Relaxed structures from a DFT study of Ga on Ru's site at the basal ⟨a⟩ edge dislocation in Ru (P63/mmc)

They can include metastable forms and reference structures, such as a clean host or a free molecule. Learned potentials proposed many of the starting structures, and made any amorphous part.

The defect in the dipole's cell (GaRu743), relaxed in PBEsol with the first 500 atoms held:
744
Lattice="41.8698 0 0 0.0729 25.5336 2.3305 0 0 9.3219" pbc="T T T"
Ru 9.901 5.577 0.554
Ru 4.471 1.298 0.74
Ru 15.733 1.311 0.733
Ru 7.262 1.406 0.698
Ru 10.095 1.443 0.69
Ru 12.938 1.419 0.696
Ru 4.173 5.471 0.749
Ru 16.022 5.474 0.738
Ru 7.103 5.578 0.681
Ru 13.245 5.621 0.669
Ru 26.88 0.746 0.822
Ru 29.653 0.678 0.839
Ru 32.44 0.684 0.839
Ru 35.215 0.752 0.82
Ru 24.102 0.865 0.804
Ru 37.989 0.869 0.803
Ru 21.319 1.009 0.784
Ru 40.768 1.008 0.784
Ru 1.676 1.15 0.764
Ru 18.534 1.159 0.763
Ru 29.698 4.915 0.788
Ru 32.416 4.92 0.789
Ru 26.981 4.971 0.786
Ru 35.134 4.976 0.785
Ru 24.264 5.072 0.781
Ru 37.849 5.077 0.781
Ru 21.541 5.201 0.775
Ru 40.57 5.202 0.775
Ru 1.43 5.335 0.768
Ru 18.815 5.339 0.767
Ru 8.628 3.496 1.405
Ru 11.547 3.532 1.365
Ru 0.19 3.17 1.537
Ru 20.036 3.173 1.536
Ru 2.963 3.311 1.514
Ru 17.249 3.324 1.504
Ru 5.788 3.47 1.456
Ru 14.428 3.473 1.461
Ru 36.436 7.144 1.549
Ru 38.963 11.541 1.546
Ru 28.304 2.821 1.577
Ru 31.051 2.791 1.58
Ru 33.801 2.825 1.576
Ru 25.554 2.906 1.566
Ru 36.548 2.911 1.566
Ru 22.799 3.031 1.552
Ru 39.3 3.033 1.553
Ru 39.115 7.257 1.551
Ru 20.35 7.39 1.56
Ru 41.782 7.389 1.557
Ru 2.553 7.53 1.575
Ru 17.712 7.539 1.58
Ru 5.15 7.698 1.622
Ru 15.136 7.723 1.636
Ru 41.578 11.687 1.561
Ru 2.316 11.837 1.58
Ru 17.971 11.848 1.583
Ru 4.92 11.984 1.602
Ru 15.368 11.998 1.605
Ru 7.533 12.089 1.621
Ru 10.146 12.115 1.636
Ru 12.755 12.094 1.623
Ru 41.43 16 1.55
Ru 2.19 16.139 1.56
Ru 4.835 16.262 1.568
Ru 7.493 16.35 1.574
Ru 15.468 16.273 1.569
Ru 10.153 16.38 1.577
Ru 12.812 16.356 1.575
Ru 7.663 7.888 1.708
Ru 12.62 7.874 1.74
Ru 10.159 7.818 1.769
Ru 11.422 5.6 2.842
Ru 8.68 5.588 2.918
Ru 8.665 1.425 3.028
Ru 11.523 1.447 3.008
Ru 14.332 1.374 3.049
Ru 5.598 5.536 3.048
Ru 25.491 0.802 3.143
Ru 36.601 0.806 3.144
Ru 22.711 0.936 3.125
Ru 39.378 0.937 3.123
Ru 0.287 1.079 3.105
Ru 19.927 1.083 3.104
Ru 3.072 1.224 3.084
Ru 17.135 1.235 3.081
Ru 5.876 1.366 3.051
Ru 31.057 4.91 3.119
Ru 33.775 4.941 3.117
Ru 25.622 5.018 3.114
Ru 36.492 5.023 3.114
Ru 22.904 5.135 3.109
Ru 39.209 5.138 3.109
Ru 0.062 5.268 3.103
Ru 20.179 5.269 3.102
Ru 2.804 5.402 3.094
Ru 17.424 5.408 3.087
Ru 14.637 5.551 3.055
Ru 39.031 9.393 3.096
Ru 41.662 9.532 3.106
Ru 2.405 9.682 3.123
Ru 17.877 9.694 3.126
Ru 41.514 13.845 3.095
Ru 2.259 13.991 3.11
Ru 4.883 14.128 3.126
Ru 15.413 14.139 3.127
Ru 7.516 14.218 3.138
Ru 12.781 14.225 3.141
Ru 10.149 14.255 3.145
Ru 41.309 18.143 3.099
Ru 2.106 18.274 3.105
Ru 18.208 18.285 3.106
Ru 4.784 18.389 3.108
Ru 15.529 18.399 3.109
Ru 7.47 18.469 3.11
Ru 10.157 18.503 3.111
Ru 12.845 18.476 3.11
Ru 38.25 22.219 3.148
Ru 41.029 22.362 3.119
Ru 1.918 22.499 3.104
Ru 18.419 22.509 3.104
Ru 4.67 22.621 3.091
Ru 15.664 22.633 3.09
Ru 7.418 22.709 3.08
Ru 10.166 22.745 3.076
Ru 12.916 22.717 3.08
Ru 28.269 0.706 3.165
Ru 31.045 0.668 3.172
Ru 33.83 0.711 3.159
Ru 4.992 9.849 3.151
Ru 15.295 9.866 3.158
Ru 7.577 9.971 3.202
Ru 10.145 9.992 3.228
Ru 12.716 9.982 3.209
Ru 10.095 3.496 3.707
Ru 12.965 3.523 3.729
Ru 4.374 3.387 3.818
Ru 15.847 3.402 3.819
Ru 7.219 3.535 3.766
Ru 6.004 24.78 3.836
Ru 14.339 24.794 3.835
Ru 8.776 24.852 3.818
Ru 11.563 24.857 3.816
Ru 29.679 2.797 3.911
Ru 32.426 2.8 3.909
Ru 26.929 2.857 3.902
Ru 35.174 2.863 3.902
Ru 24.178 2.965 3.89
Ru 37.924 2.969 3.89
Ru 21.42 3.101 3.875
Ru 40.679 3.101 3.876
Ru 1.574 3.241 3.858
Ru 18.645 3.248 3.851
Ru 35.094 7.098 3.878
Ru 37.776 7.198 3.88
Ru 21.679 7.32 3.885
Ru 40.451 7.322 3.884
Ru 1.236 7.458 3.894
Ru 19.028 7.463 3.896
Ru 3.858 7.61 3.922
Ru 16.419 7.627 3.931
Ru 40.271 11.614 3.884
Ru 1.012 11.762 3.901
Ru 3.618 11.914 3.922
Ru 16.671 11.926 3.925
Ru 6.225 12.043 3.942
Ru 14.065 12.057 3.946
Ru 40.121 15.926 3.873
Ru 0.873 16.07 3.886
Ru 3.511 16.205 3.895
Ru 16.792 16.215 3.895
Ru 6.163 16.311 3.901
Ru 14.141 16.321 3.902
Ru 8.823 16.374 3.906
Ru 11.482 16.376 3.906
Ru 39.795 20.197 3.889
Ru 0.649 20.329 3.881
Ru 3.369 20.455 3.876
Ru 16.955 20.466 3.876
Ru 6.086 20.557 3.871
Ru 8.803 20.618 3.868
Ru 11.521 20.618 3.868
Ru 14.239 20.567 3.871
Ru 36.747 24.236 3.919
Ru 39.541 24.381 3.892
Ru 0.451 24.524 3.873
Ru 19.899 24.53 3.872
Ru 3.228 24.663 3.855
Ru 17.116 24.674 3.852
Ru 6.408 7.809 3.983
Ru 13.884 7.835 4.021
Ru 8.841 12.116 3.961
Ru 11.449 12.112 3.962
Ru 8.9 7.882 4.086
Ru 11.399 7.853 4.086
Ru 10.269 5.571 5.209
Ru 13.051 5.58 5.301
Ru 21.319 1.009 5.445
Ru 40.768 1.008 5.445
Ru 1.677 1.151 5.426
Ru 18.533 1.158 5.423
Ru 4.471 1.296 5.399
Ru 15.732 1.314 5.398
Ru 7.263 1.408 5.362
Ru 10.099 1.441 5.35
Ru 12.938 1.415 5.354
Ru 29.699 4.918 5.45
Ru 32.417 4.917 5.449
Ru 26.981 4.971 5.446
Ru 35.133 4.976 5.447
Ru 24.264 5.072 5.442
Ru 37.85 5.078 5.442
Ru 21.542 5.2 5.436
Ru 40.57 5.203 5.437
Ru 1.424 5.335 5.429
Ru 18.805 5.34 5.428
Ru 4.2 5.466 5.408
Ru 16.055 5.485 5.403
Ru 6.974 5.611 5.356
Ru 37.711 9.328 5.423
Ru 40.349 9.462 5.431
Ru 1.101 9.605 5.444
Ru 19.177 9.613 5.447
Ru 40.21 13.77 5.416
Ru 0.951 13.918 5.433
Ru 3.57 14.062 5.449
Ru 39.986 18.074 5.423
Ru 0.77 18.21 5.434
Ru 3.444 18.335 5.437
Ru 16.87 18.346 5.438
Ru 6.126 18.435 5.439
Ru 14.188 18.442 5.44
Ru 8.813 18.493 5.441
Ru 11.502 18.498 5.441
Ru 0.54 22.431 5.442
Ru 19.799 22.439 5.442
Ru 3.295 22.563 5.428
Ru 17.041 22.574 5.428
Ru 6.044 22.671 5.416
Ru 8.793 22.734 5.408
Ru 11.54 22.739 5.406
Ru 14.29 22.681 5.415
Ru 26.879 0.745 5.482
Ru 29.655 0.68 5.501
Ru 32.442 0.682 5.499
Ru 35.215 0.753 5.481
Ru 24.102 0.865 5.465
Ru 37.99 0.869 5.463
Ru 3.703 9.761 5.466
Ru 16.585 9.782 5.469
Ru 6.28 9.925 5.505
Ru 14.003 9.938 5.516
Ru 16.725 14.076 5.45
Ru 6.198 14.183 5.463
Ru 8.833 14.246 5.474
Ru 14.098 14.19 5.466
Ru 11.465 14.251 5.474
Ru 39.644 22.291 5.46
Ru 8.864 9.995 5.552
Ru 11.425 9.997 5.553
Ru 8.654 3.524 6.037
Ru 5.778 3.46 6.131
Ru 11.563 3.492 6.06
Ru 14.411 3.491 6.104
Ru 10.173 24.868 6.145
Ru 28.303 2.821 6.237
Ru 31.052 2.791 6.241
Ru 33.8 2.825 6.238
Ru 25.555 2.905 6.227
Ru 36.549 2.911 6.227
Ru 22.8 3.03 6.213
Ru 39.301 3.033 6.214
Ru 0.189 3.17 6.199
Ru 20.034 3.174 6.195
Ru 2.968 3.313 6.171
Ru 17.253 3.323 6.17
Ru 36.436 7.144 6.209
Ru 39.115 7.258 6.212
Ru 20.35 7.39 6.219
Ru 41.782 7.389 6.219
Ru 2.556 7.528 6.234
Ru 17.717 7.541 6.242
Ru 38.963 11.541 6.207
Ru 41.578 11.687 6.222
Ru 2.316 11.837 6.241
Ru 17.971 11.849 6.244
Ru 41.43 15.999 6.211
Ru 2.19 16.139 6.221
Ru 4.835 16.262 6.229
Ru 7.493 16.349 6.235
Ru 15.468 16.273 6.23
Ru 10.152 16.38 6.238
Ru 12.812 16.356 6.235
Ru 38.414 20.13 6.224
Ru 41.158 20.264 6.215
Ru 2.01 20.394 6.209
Ru 18.316 20.404 6.209
Ru 4.727 20.509 6.204
Ru 15.597 20.52 6.204
Ru 7.445 20.594 6.2
Ru 10.162 20.626 6.198
Ru 12.879 20.6 6.2
Ru 38.146 24.308 6.234
Ru 21.291 24.456 6.213
Ru 40.931 24.453 6.213
Ru 1.84 24.595 6.194
Ru 18.507 24.604 6.193
Ru 4.617 24.726 6.174
Ru 15.727 24.736 6.174
Ru 7.388 24.823 6.159
Ru 12.949 24.831 6.153
Ru 5.148 7.696 6.282
Ru 15.139 7.734 6.302
Ru 4.92 11.984 6.263
Ru 15.369 11.998 6.266
Ru 7.533 12.088 6.28
Ru 10.145 12.115 6.297
Ru 12.755 12.094 6.286
Ru 35.341 24.166 6.268
Ru 10.139 7.82 6.431
Ru 7.669 7.877 6.381
Ru 12.633 7.89 6.387
Ru 8.727 5.606 7.514
Ru 11.46 5.591 7.553
Ru 3.073 1.223 7.745
Ru 17.135 1.237 7.741
Ru 5.872 1.363 7.715
Ru 8.673 1.441 7.674
Ru 11.529 1.432 7.689
Ru 14.325 1.382 7.705
Ru 5.578 5.539 7.727
Ru 14.614 5.551 7.693
Ru 7.418 22.709 7.742
Ru 10.167 22.744 7.737
Ru 12.915 22.716 7.74
Ru 28.265 0.705 7.822
Ru 31.051 0.667 7.833
Ru 33.826 0.711 7.824
Ru 25.493 0.8 7.807
Ru 36.601 0.808 7.803
Ru 22.712 0.935 7.785
Ru 39.378 0.937 7.785
Ru 0.286 1.079 7.766
Ru 19.926 1.083 7.765
Ru 31.057 4.91 7.78
Ru 33.775 4.941 7.779
Ru 25.622 5.018 7.775
Ru 36.492 5.023 7.775
Ru 22.904 5.135 7.77
Ru 39.209 5.138 7.77
Ru 0.06 5.268 7.764
Ru 20.178 5.269 7.763
Ru 2.807 5.401 7.752
Ru 17.427 5.41 7.752
Ru 39.031 9.393 7.757
Ru 41.662 9.532 7.768
Ru 2.405 9.682 7.783
Ru 17.878 9.694 7.788
Ru 4.992 9.846 7.812
Ru 15.296 9.871 7.82
Ru 41.515 13.844 7.756
Ru 2.259 13.991 7.771
Ru 4.883 14.127 7.786
Ru 15.413 14.14 7.789
Ru 7.516 14.219 7.8
Ru 12.781 14.225 7.801
Ru 10.149 14.255 7.806
Ru 41.309 18.143 7.761
Ru 2.105 18.275 7.767
Ru 18.207 18.285 7.767
Ru 4.785 18.389 7.769
Ru 15.53 18.399 7.77
Ru 7.469 18.47 7.771
Ru 10.158 18.503 7.772
Ru 12.845 18.476 7.771
Ru 38.255 22.221 7.804
Ru 41.028 22.362 7.781
Ru 1.919 22.499 7.765
Ru 18.419 22.508 7.765
Ru 4.671 22.622 7.751
Ru 15.664 22.633 7.752
Ru 7.572 9.978 7.861
Ru 10.147 9.992 7.889
Ru 12.711 9.979 7.872
Ru 7.233 3.523 8.403
Ru 10.09 3.501 8.373
Ru 12.978 3.547 8.415
Ru 21.419 3.101 8.536
Ru 40.678 3.101 8.538
Ru 1.576 3.241 8.517
Ru 18.647 3.249 8.515
Ru 4.365 3.387 8.488
Ru 15.836 3.402 8.469
Ru 35.094 7.1 8.539
Ru 37.776 7.197 8.541
Ru 21.679 7.32 8.545
Ru 40.451 7.322 8.545
Ru 40.271 11.614 8.545
Ru 40.12 15.926 8.534
Ru 0.873 16.071 8.547
Ru 39.789 20.197 8.549
Ru 0.649 20.33 8.542
Ru 3.37 20.455 8.537
Ru 16.956 20.466 8.537
Ru 6.086 20.557 8.532
Ru 8.803 20.615 8.529
Ru 11.521 20.622 8.529
Ru 14.238 20.566 8.532
Ru 0.45 24.524 8.534
Ru 19.899 24.531 8.533
Ru 3.229 24.663 8.515
Ru 17.116 24.675 8.513
Ru 6.003 24.781 8.498
Ru 8.778 24.85 8.479
Ru 14.338 24.793 8.495
Ru 11.565 24.858 8.479
Ru 29.678 2.797 8.571
Ru 32.425 2.8 8.572
Ru 26.929 2.857 8.563
Ru 35.175 2.863 8.563
Ru 24.178 2.964 8.551
Ru 37.923 2.969 8.551
Ru 1.237 7.458 8.554
Ru 19.03 7.463 8.559
Ru 3.858 7.607 8.583
Ru 16.42 7.631 8.595
Ru 1.012 11.762 8.562
Ru 3.618 11.912 8.583
Ru 16.671 11.928 8.587
Ru 6.224 12.047 8.604
Ru 8.841 12.112 8.62
Ru 11.449 12.118 8.625
Ru 14.064 12.053 8.607
Ru 3.511 16.204 8.556
Ru 16.792 16.216 8.557
Ru 6.163 16.312 8.562
Ru 14.141 16.32 8.564
Ru 8.823 16.373 8.567
Ru 11.483 16.377 8.567
Ru 36.747 24.234 8.578
Ru 39.541 24.382 8.554
Ru 6.411 7.811 8.66
Ru 13.888 7.837 8.66
Ru 8.905 7.877 8.739
Ru 11.405 7.865 8.753
Ru 37.71 9.328 10.084
Ru 40.349 9.461 10.092
Ru 1.102 9.605 10.105
Ru 19.177 9.613 10.107
Ru 3.701 9.763 10.126
Ru 16.581 9.779 10.133
Ru 40.21 13.77 10.077
Ru 0.951 13.918 10.094
Ru 3.57 14.063 10.11
Ru 16.725 14.075 10.112
Ru 6.198 14.181 10.124
Ru 8.833 14.248 10.134
Ru 11.465 14.249 10.136
Ru 14.098 14.192 10.126
Ru 39.985 18.074 10.086
Ru 0.77 18.21 10.094
Ru 3.444 18.335 10.098
Ru 16.87 18.346 10.099
Ru 6.126 18.434 10.101
Ru 14.188 18.444 10.101
Ru 8.813 18.495 10.102
Ru 11.502 18.497 10.102
Ru 39.642 22.291 10.123
Ru 0.54 22.431 10.102
Ru 19.8 22.439 10.104
Ru 3.295 22.563 10.089
Ru 17.041 22.575 10.089
Ru 6.044 22.671 10.077
Ru 8.793 22.735 10.068
Ru 11.541 22.739 10.069
Ru 14.289 22.68 10.076
Ru 6.283 9.923 10.167
Ru 14.004 9.938 10.177
Ru 8.863 10.001 10.21
Ru 11.424 9.991 10.218
Ru 4.617 24.724 10.837
Ru 15.725 24.739 10.833
Ru 7.392 24.823 10.816
Ru 12.953 24.833 10.817
Ru 10.167 24.869 10.807
Ru 38.411 20.131 10.888
Ru 41.159 20.264 10.876
Ru 2.01 20.394 10.87
Ru 18.316 20.404 10.87
Ru 4.728 20.509 10.865
Ru 15.597 20.52 10.865
Ru 7.445 20.593 10.861
Ru 10.162 20.626 10.859
Ru 12.88 20.6 10.861
Ru 35.346 24.169 10.926
Ru 38.145 24.309 10.896
Ru 21.292 24.456 10.874
Ru 40.932 24.453 10.874
Ru 1.84 24.595 10.855
Ru 18.506 24.604 10.854
Ga 28.512 15.535 1.448
Ru 31.037 15.559 1.42
Ru 33.626 15.559 1.449
Ru 31.063 7.029 1.546
Ru 25.69 7.133 1.548
Ru 28.376 7.066 1.546
Ru 33.751 7.065 1.546
Ru 28.437 11.316 1.512
Ru 31.074 11.275 1.509
Ru 33.703 11.317 1.514
Ru 25.802 11.387 1.527
Ru 36.336 11.408 1.529
Ru 23.184 11.532 1.544
Ru 25.931 15.653 1.495
Ru 36.22 15.689 1.502
Ru 23.362 15.838 1.525
Ru 38.815 15.85 1.534
Ru 20.74 16.003 1.548
Ru 23.013 7.252 1.55
Ru 20.575 11.691 1.562
Ru 18.112 16.15 1.561
Ru 28.562 17.721 2.9
Ru 31.069 17.689 2.892
Ru 33.546 17.662 2.93
Ru 28.457 13.393 3.04
Ru 31.064 13.426 3.013
Ru 33.682 13.449 3.033
Ru 25.851 13.531 3.048
Ru 26.052 17.767 3.003
Ru 36.068 17.837 3.035
Ru 28.34 4.934 3.117
Ru 28.408 9.178 3.081
Ru 31.067 9.16 3.077
Ru 33.728 9.187 3.082
Ru 25.752 9.267 3.086
Ru 36.385 9.272 3.088
Ru 23.108 9.386 3.094
Ru 20.482 9.534 3.107
Ru 36.296 13.551 3.052
Ru 23.248 13.683 3.071
Ru 38.903 13.696 3.076
Ru 20.645 13.847 3.092
Ru 18.035 14.001 3.112
Ru 23.499 17.996 3.077
Ru 38.663 18.003 3.083
Ru 20.87 18.148 3.098
Ru 23.972 22.212 3.149
Ru 21.188 22.364 3.123
Ru 26.831 22.024 3.224
Ru 35.442 22.074 3.189
Ru 32.572 22.011 3.279
Ru 29.688 22.068 3.272
Ru 29.758 11.275 3.844
Ru 32.385 11.293 3.838
Ru 32.349 15.542 3.754
Ru 27.201 15.596 3.807
Ru 29.786 15.558 3.757
Ru 34.934 15.611 3.809
Ru 24.627 15.747 3.844
Ru 37.514 15.772 3.849
Ru 29.719 7.034 3.875
Ru 32.406 7.043 3.875
Ru 27.032 7.089 3.876
Ru 24.351 7.191 3.879
Ru 27.117 11.334 3.855
Ru 35.02 11.354 3.852
Ru 24.493 11.46 3.865
Ru 37.65 11.472 3.868
Ru 21.879 11.611 3.882
Ru 19.272 11.769 3.903
Ru 22.043 15.923 3.87
Ru 19.427 16.078 3.886
Ru 25.165 20.043 3.915
Ru 37.019 20.066 3.909
Ru 22.421 20.199 3.889
Ru 19.678 20.338 3.882
Ru 25.493 24.217 3.921
Ru 22.688 24.379 3.895
Ru 34.234 19.928 3.966
Ru 28.281 24.123 3.966
Ru 31.133 24.102 3.971
Ru 33.956 24.127 3.956
Ru 28.29 19.952 4.052
Ru 31.009 19.967 4.108
Ru 29.811 17.695 5.227
Ru 32.313 17.664 5.204
Ru 29.769 13.426 5.347
Ru 27.334 17.712 5.257
Ru 34.807 17.726 5.333
Ru 27.078 9.21 5.415
Ru 29.739 9.157 5.411
Ru 32.399 9.162 5.41
Ru 35.057 9.224 5.415
Ru 24.427 9.32 5.421
Ru 21.793 9.459 5.43
Ru 32.374 13.424 5.35
Ru 27.152 13.473 5.369
Ru 34.992 13.493 5.373
Ru 24.55 13.609 5.392
Ru 37.601 13.619 5.395
Ru 21.948 13.767 5.413
Ru 19.341 13.925 5.434
Ru 24.8 17.907 5.387
Ru 37.359 17.923 5.394
Ru 22.194 18.073 5.419
Ru 19.542 18.218 5.433
Ru 25.378 22.129 5.5
Ru 36.845 22.145 5.5
Ru 22.576 22.29 5.467
Ru 28.256 22.03 5.598
Ru 31.138 22.044 5.61
Ru 34.004 22.003 5.554
Ru 31.059 15.547 6.078
Ru 28.498 15.556 6.091
Ru 33.636 15.566 6.112
Ru 31.063 7.033 6.206
Ru 25.691 7.137 6.208
Ru 28.375 7.059 6.208
Ru 33.751 7.066 6.207
Ru 23.012 7.252 6.212
Ru 28.439 11.313 6.173
Ru 31.071 11.281 6.168
Ru 33.703 11.319 6.176
Ru 25.806 11.394 6.187
Ru 36.337 11.407 6.19
Ru 23.185 11.534 6.205
Ru 20.575 11.69 6.223
Ru 25.936 15.669 6.157
Ru 36.224 15.685 6.163
Ru 23.344 15.84 6.19
Ru 38.815 15.85 6.193
Ru 20.739 16.003 6.209
Ru 18.112 16.149 6.222
Ru 23.799 20.129 6.231
Ru 21.042 20.268 6.215
Ru 24.086 24.301 6.237
Ru 26.588 19.984 6.268
Ru 35.621 19.997 6.271
Ru 29.702 24.093 6.312
Ru 32.555 24.114 6.291
Ru 26.884 24.165 6.27
Ru 29.798 19.957 6.449
Ru 32.56 19.952 6.405
Ru 31.062 17.708 7.521
Ru 28.585 17.666 7.552
Ru 33.557 17.652 7.61
Ru 28.408 9.186 7.742
Ru 31.069 9.153 7.738
Ru 33.727 9.186 7.743
Ru 25.751 9.258 7.746
Ru 36.385 9.272 7.749
Ru 28.463 13.443 7.689
Ru 31.067 13.424 7.677
Ru 33.682 13.449 7.692
Ru 25.852 13.534 7.709
Ru 36.297 13.551 7.714
Ru 23.25 13.688 7.733
Ru 38.904 13.696 7.737
Ru 26.079 17.81 7.686
Ru 36.07 17.831 7.693
Ru 23.507 17.996 7.734
Ru 38.667 18.001 7.743
Ru 28.34 4.937 7.778
Ru 23.108 9.386 7.756
Ru 20.483 9.534 7.768
Ru 20.646 13.847 7.754
Ru 18.035 14.002 7.773
Ru 20.871 18.147 7.758
Ru 23.976 22.213 7.816
Ru 21.184 22.365 7.783
Ru 32.59 22.046 7.915
Ru 26.798 22.066 7.859
Ru 35.433 22.064 7.862
Ru 29.687 22.002 7.96
Ru 32.347 15.537 8.424
Ru 27.218 15.604 8.437
Ru 29.788 15.564 8.401
Ru 29.719 7.034 8.537
Ru 32.407 7.04 8.537
Ru 27.033 7.088 8.538
Ru 24.35 7.19 8.54
Ru 27.121 11.336 8.503
Ru 29.756 11.278 8.492
Ru 32.386 11.298 8.502
Ru 35.02 11.355 8.513
Ru 24.494 11.462 8.527
Ru 37.65 11.471 8.529
Ru 21.88 11.612 8.544
Ru 34.931 15.612 8.469
Ru 24.645 15.755 8.506
Ru 37.516 15.769 8.513
Ru 22.046 15.924 8.531
Ru 19.43 16.078 8.547
Ru 19.68 20.338 8.543
Ru 19.273 11.769 8.563
Ru 27.991 19.919 8.64
Ru 34.113 19.964 8.639
Ru 25.209 20.063 8.579
Ru 37.045 20.06 8.569
Ru 22.407 20.198 8.551
Ru 28.286 24.117 8.624
Ru 31.126 24.095 8.628
Ru 33.959 24.132 8.621
Ru 25.487 24.228 8.588
Ru 22.686 24.378 8.555
Ru 31.316 19.935 8.769
Ru 29.832 17.858 9.792
Ru 32.3 17.646 9.904
Ru 27.162 13.435 10.029
Ru 29.764 13.373 10.005
Ru 32.367 13.43 10.018
Ru 34.991 13.492 10.034
Ru 24.551 13.602 10.049
Ru 27.373 17.707 9.99
Ru 34.8 17.729 9.973
Ru 24.814 17.901 10.03
Ru 27.079 9.214 10.074
Ru 29.737 9.158 10.07
Ru 32.398 9.162 10.07
Ru 35.057 9.223 10.076
Ru 24.426 9.317 10.081
Ru 21.792 9.458 10.092
Ru 37.599 13.622 10.057
Ru 21.949 13.77 10.075
Ru 19.342 13.925 10.094
Ru 37.359 17.924 10.057
Ru 22.196 18.072 10.081
Ru 19.544 18.218 10.094
Ru 22.574 22.288 10.125
Ru 28.245 21.986 10.231
Ru 33.991 22.016 10.234
Ru 25.389 22.135 10.175
Ru 36.854 22.144 10.153
Ru 31.148 22.041 10.261
Ru 26.594 19.974 10.949
Ru 35.632 19.997 10.914
Ru 23.801 20.124 10.886
Ru 21.043 20.268 10.876
Ru 26.897 24.151 10.94
Ru 24.085 24.299 10.9
Ru 29.693 24.104 10.95
Ru 32.552 24.099 10.966
Ru 32.566 19.939 11.096
Ru 29.799 19.972 11.124
